Relaxed surfaces of ONaLaTe (P4/nmm)

Miller indices refer to the conventional cell with roughly a = 4.3 Å, c = 10.1 Å. A slab's termination, or an adsorbate's site, needn't be the most stable one. Unless it was free, the lattice is the bulk crystal's, which may come from another functional.

A (001) slab (8 La, 8 Na, 8 O and 8 Te atoms), relaxed in r2SCAN+rVV10:
32
Lattice="4.3025 0 0 0 8.605 0 0 0 36.0777" pbc="T T F"
Na 3.234 0.796 8.363
Na 3.234 5.631 8.363
Te 1.083 7.516 9.175
Te 3.233 3.213 10.039
La 1.082 1.112 11.839
La 1.082 5.316 11.839
O 3.233 1.032 12.923
O 3.234 5.396 12.922
O 1.082 7.517 12.897
O 1.082 3.213 13.027
La 3.234 7.516 14.05
La 3.233 3.214 14.069
Te 1.082 1.057 15.944
Te 1.083 5.371 15.939
Na 3.234 1.061 18.061
Na 1.083 3.217 18.052
Na 3.234 5.368 18.052
Na 1.083 7.514 18.061
Te 3.235 3.22 20.169
Te 3.235 7.511 20.174
La 1.084 1.063 22.043
La 1.084 5.366 22.063
O 3.235 1.064 23.086
O 1.084 3.245 23.19
O 3.235 5.365 23.216
O 1.084 7.486 23.191
La 3.235 3.165 24.274
La 3.235 7.566 24.273
Te 1.083 1.063 26.073
Te 3.236 5.366 26.939
Na 1.085 3.48 27.751
Na 1.085 7.251 27.75

A (001) slab (12 La, 12 Na, 12 O and 12 Te atoms), relaxed in r2SCAN+rVV10 with the first 20 atoms held:
48
Lattice="4.3025 0 0 0 8.605 0 0 0 46.2966" pbc="T T F"
Na 3.227 1.076 18.039
Na 1.076 3.227 18.039
Na 3.227 5.378 18.039
Na 1.076 7.529 18.039
Te 3.227 3.227 20.151
Te 3.227 7.529 20.151
La 1.076 1.076 22.038
La 1.076 5.378 22.038
O 3.227 1.076 23.148
O 1.076 3.227 23.148
O 3.227 5.378 23.148
O 1.076 7.529 23.148
La 3.227 3.227 24.258
La 3.227 7.529 24.258
Te 1.076 1.076 26.145
Te 1.076 5.378 26.145
Na 3.227 1.076 28.258
Na 1.076 3.227 28.258
Na 3.227 5.378 28.258
Na 1.076 7.529 28.258
Na 3.239 0.81 8.345
Na 3.239 5.644 8.345
Te 1.088 7.53 9.157
Te 3.23 3.227 10.022
La 1.078 1.125 11.822
La 1.078 5.329 11.822
O 3.229 1.045 12.906
O 3.229 5.41 12.905
O 1.077 7.529 12.881
O 1.078 3.227 13.01
La 3.229 7.53 14.032
La 3.229 3.227 14.053
Te 1.077 1.071 15.924
Te 1.077 5.382 15.924
Te 3.228 3.231 30.372
Te 3.228 7.525 30.372
La 1.078 1.075 32.245
La 1.079 5.378 32.265
O 3.229 1.075 33.288
O 1.078 3.258 33.392
O 3.229 5.378 33.416
O 1.078 7.498 33.392
La 3.23 3.177 34.475
La 3.23 7.579 34.475
Te 1.079 1.075 36.275
Te 3.238 5.377 37.139
Na 1.087 3.492 37.953
Na 1.087 7.263 37.953
